Relaxed structures: P4/nmm BaHCl(001) on R-3m Bi2Te3(0001)

5 cells of BaHCl(001) on 6 of Bi2Te3(0001), with [100] along [1-210]; the film is strained by +4.5% and +0.5% in the plane and −2.9% along its normal. The learned potential PET-MAD placed the film on the substrate, for up to three pairs of terminations. DFT then relaxed up to 6 Å on each side of the interface, with the rest of the substrate held and the rest of the film rigid, and the same atoms of each slab alone.

The interface (30 Ba, 36 Bi, 30 Cl, 30 H and 54 Te atoms), relaxed in r2SCAN+rVV10:
180
Lattice="4.3932 0 0 0 22.8276 0 0 0 64" pbc="T T F"
Te 0.007 0.005 6.915
Te 2.204 3.81 6.915
Te 0.007 7.614 6.915
Te 2.204 11.419 6.915
Te 0.007 15.223 6.915
Te 2.204 19.028 6.915
Bi 2.203 1.273 8.623
Bi 0.007 5.078 8.623
Bi 2.203 8.882 8.623
Bi 0.007 12.687 8.623
Bi 2.203 16.492 8.623
Bi 0.007 20.296 8.623
Te 0.003 2.54 10.687
Te 2.2 6.345 10.687
Te 0.003 10.149 10.687
Te 2.2 13.954 10.687
Te 0.003 17.759 10.687
Te 2.2 21.563 10.687
Bi 0 0 12.723
Bi 2.197 3.805 12.723
Bi 0 7.609 12.723
Bi 2.197 11.414 12.723
Bi 0 15.218 12.723
Bi 2.197 19.023 12.723
Te 2.197 1.268 14.442
Te 0 5.073 14.442
Te 2.197 8.877 14.442
Te 0 12.682 14.442
Te 2.197 16.487 14.442
Te 0 20.291 14.442
Te 0 2.536 17.454
Te 2.197 6.341 17.454
Te 0 10.146 17.454
Te 2.197 13.95 17.454
Te 0 17.755 17.454
Te 2.197 21.559 17.454
Bi 0 0 19.174
Bi 2.197 3.805 19.174
Bi 0 7.609 19.174
Bi 2.197 11.414 19.174
Bi 0 15.218 19.174
Bi 2.197 19.023 19.174
Te 2.197 1.268 21.212
Te 0 5.073 21.212
Te 2.197 8.877 21.212
Te 0 12.682 21.212
Te 2.197 16.487 21.212
Te 0 20.291 21.212
Bi 0 2.536 23.25
Bi 2.197 6.341 23.25
Bi 0 10.146 23.25
Bi 2.197 13.95 23.25
Bi 0 17.755 23.25
Bi 2.197 21.559 23.25
Te 0 0 24.969
Te 2.197 3.805 24.969
Te 0 7.609 24.969
Te 2.197 11.414 24.969
Te 0 15.218 24.969
Te 2.197 19.023 24.969
Te 2.197 1.268 27.982
Te 0 5.073 27.982
Te 2.197 8.877 27.982
Te 0 12.682 27.982
Te 2.197 16.487 27.982
Te 0 20.291 27.982
Bi 0 2.536 29.701
Bi 2.197 6.341 29.701
Bi 0 10.146 29.701
Bi 2.197 13.95 29.701
Bi 0 17.755 29.701
Bi 2.197 21.559 29.701
Te 2.193 3.808 31.704
Te 0.004 7.621 31.67
Te 2.194 11.43 31.739
Te 0.004 22.824 31.745
Te 0.002 15.223 31.782
Te 2.195 19.019 31.805
Bi 2.197 1.302 33.739
Bi 0 5.104 33.738
Bi 2.197 8.849 33.692
Bi 0.003 12.656 33.817
Bi 2.193 16.482 33.812
Bi 0.002 20.31 33.853
Te 0.008 2.616 35.421
Te 0.009 10.058 35.418
Te 2.189 6.337 35.455
Te 2.192 13.906 35.538
Te 0.003 17.775 35.532
Te 2.193 21.635 35.531
Cl 4.282 15.475 38.518
Cl 4.281 20.073 38.545
Cl 4.294 6.364 38.555
Cl 4.265 1.727 38.737
Cl 4.265 10.994 38.728
Ba 2.082 17.774 39.423
Ba 2.081 4.077 39.499
Ba 2.081 8.648 39.497
Ba 2.079 13.243 39.508
Ba 2.078 22.306 39.517
H 2.076 1.803 40.938
H 4.278 4.096 40.912
H 2.086 6.362 40.906
H 4.278 8.63 40.912
H 2.076 10.922 40.934
H 4.276 13.259 40.942
H 2.082 15.527 40.897
H 4.279 17.77 40.875
H 2.082 20.02 40.903
H 4.276 22.293 40.949
Ba 4.274 1.783 42.318
Ba 4.28 6.362 42.336
Ba 4.274 10.94 42.316
Ba 4.278 15.511 42.328
Ba 4.278 20.036 42.327
Cl 2.08 4.078 43.288
Cl 2.08 8.644 43.288
Cl 2.08 13.21 43.288
Cl 2.08 17.775 43.288
Cl 2.08 22.34 43.288
Cl 4.278 1.796 45.492
Cl 4.278 6.361 45.492
Cl 4.278 10.927 45.492
Cl 4.278 15.492 45.492
Cl 4.278 20.058 45.492
Ba 2.081 4.078 46.439
Ba 2.081 8.644 46.439
Ba 2.081 13.209 46.439
Ba 2.081 17.775 46.439
Ba 2.081 22.34 46.439
H 2.081 1.795 47.878
H 4.278 4.078 47.88
H 2.081 6.361 47.878
H 4.278 8.644 47.88
H 2.081 10.926 47.878
H 4.278 13.209 47.88
H 2.081 15.492 47.878
H 4.278 17.775 47.88
H 2.081 20.058 47.878
H 4.278 22.34 47.88
Ba 4.277 1.796 49.32
Ba 4.277 6.361 49.32
Ba 4.277 10.927 49.32
Ba 4.277 15.492 49.32
Ba 4.277 20.058 49.32
Cl 2.08 4.078 50.267
Cl 2.08 8.644 50.267
Cl 2.08 13.21 50.267
Cl 2.08 17.775 50.267
Cl 2.08 22.34 50.267
Cl 4.278 1.796 52.471
Cl 4.278 6.361 52.471
Cl 4.278 10.927 52.471
Cl 4.278 15.492 52.471
Cl 4.278 20.058 52.471
Ba 2.076 4.08 53.412
Ba 2.076 8.645 53.412
Ba 2.076 13.211 53.412
Ba 2.076 17.776 53.412
Ba 2.076 22.342 53.412
H 2.074 1.792 54.832
H 4.274 4.074 54.833
H 2.074 6.358 54.832
H 4.274 8.639 54.833
H 2.074 10.923 54.832
H 4.274 13.205 54.833
H 2.074 15.489 54.832
H 4.274 17.771 54.833
H 2.074 20.054 54.832
H 4.274 22.336 54.833
Ba 4.277 1.795 56.267
Ba 4.277 6.36 56.267
Ba 4.277 10.926 56.267
Ba 4.277 15.491 56.267
Ba 4.277 20.057 56.267
Cl 2.078 4.079 57.242
Cl 2.078 8.645 57.242
Cl 2.078 13.21 57.242
Cl 2.078 17.776 57.242
Cl 2.078 22.341 57.242

The strained slab of P4/nmm BaHCl(001) alone (30 Ba, 30 Cl and 30 H atoms), relaxed in r2SCAN+rVV10:
90
Lattice="4.3932 0 0 0 22.8276 0 0 0 32" pbc="T T F"
Cl 4.28 1.8 6.644
Cl 4.282 6.362 6.64
Cl 4.278 10.928 6.64
Cl 4.281 15.494 6.644
Cl 4.28 20.057 6.637
Ba 2.086 4.083 7.614
Ba 2.087 8.646 7.611
Ba 2.087 13.213 7.613
Ba 2.086 17.78 7.612
Ba 2.086 22.342 7.619
H 2.084 1.792 9.049
H 4.279 4.077 9.05
H 2.084 6.357 9.045
H 4.279 8.64 9.047
H 2.083 10.925 9.045
H 4.278 13.209 9.047
H 2.084 15.491 9.045
H 4.278 17.773 9.05
H 2.085 20.058 9.043
H 4.279 22.337 9.05
Ba 4.281 1.799 10.464
Ba 4.283 6.364 10.467
Ba 4.282 10.931 10.466
Ba 4.281 15.495 10.464
Ba 4.283 20.06 10.466
Cl 2.083 4.077 11.408
Cl 2.083 8.643 11.408
Cl 2.083 13.208 11.408
Cl 2.083 17.774 11.408
Cl 2.083 22.339 11.408
Cl 4.28 1.795 13.612
Cl 4.28 6.36 13.612
Cl 4.28 10.926 13.612
Cl 4.28 15.491 13.612
Cl 4.28 20.057 13.612
Ba 2.083 4.077 14.559
Ba 2.083 8.643 14.559
Ba 2.083 13.208 14.559
Ba 2.083 17.774 14.559
Ba 2.083 22.339 14.559
H 2.083 1.794 15.998
H 4.28 4.077 16
H 2.083 6.36 15.998
H 4.28 8.643 16
H 2.083 10.925 15.998
H 4.28 13.208 16
H 2.083 15.491 15.998
H 4.28 17.774 16
H 2.083 20.056 15.998
H 4.28 22.339 16
Ba 4.28 1.794 17.44
Ba 4.28 6.36 17.44
Ba 4.28 10.925 17.44
Ba 4.28 15.491 17.44
Ba 4.28 20.056 17.44
Cl 2.083 4.077 18.387
Cl 2.083 8.643 18.387
Cl 2.083 13.208 18.387
Cl 2.083 17.774 18.387
Cl 2.083 22.339 18.387
Cl 4.28 1.795 20.591
Cl 4.28 6.36 20.591
Cl 4.28 10.926 20.591
Cl 4.28 15.491 20.591
Cl 4.28 20.057 20.591
Ba 2.078 4.079 21.532
Ba 2.078 8.644 21.532
Ba 2.078 13.21 21.532
Ba 2.078 17.775 21.532
Ba 2.078 22.341 21.532
H 2.076 1.791 22.952
H 4.276 4.073 22.953
H 2.076 6.356 22.952
H 4.276 8.638 22.953
H 2.076 10.922 22.952
H 4.276 13.204 22.953
H 2.076 15.488 22.952
H 4.276 17.769 22.953
H 2.076 20.053 22.952
H 4.276 22.335 22.953
Ba 4.279 1.793 24.388
Ba 4.279 6.359 24.388
Ba 4.279 10.924 24.388
Ba 4.279 15.49 24.388
Ba 4.279 20.055 24.388
Cl 2.081 4.078 25.363
Cl 2.081 8.644 25.363
Cl 2.081 13.209 25.363
Cl 2.081 17.775 25.363
Cl 2.081 22.34 25.363
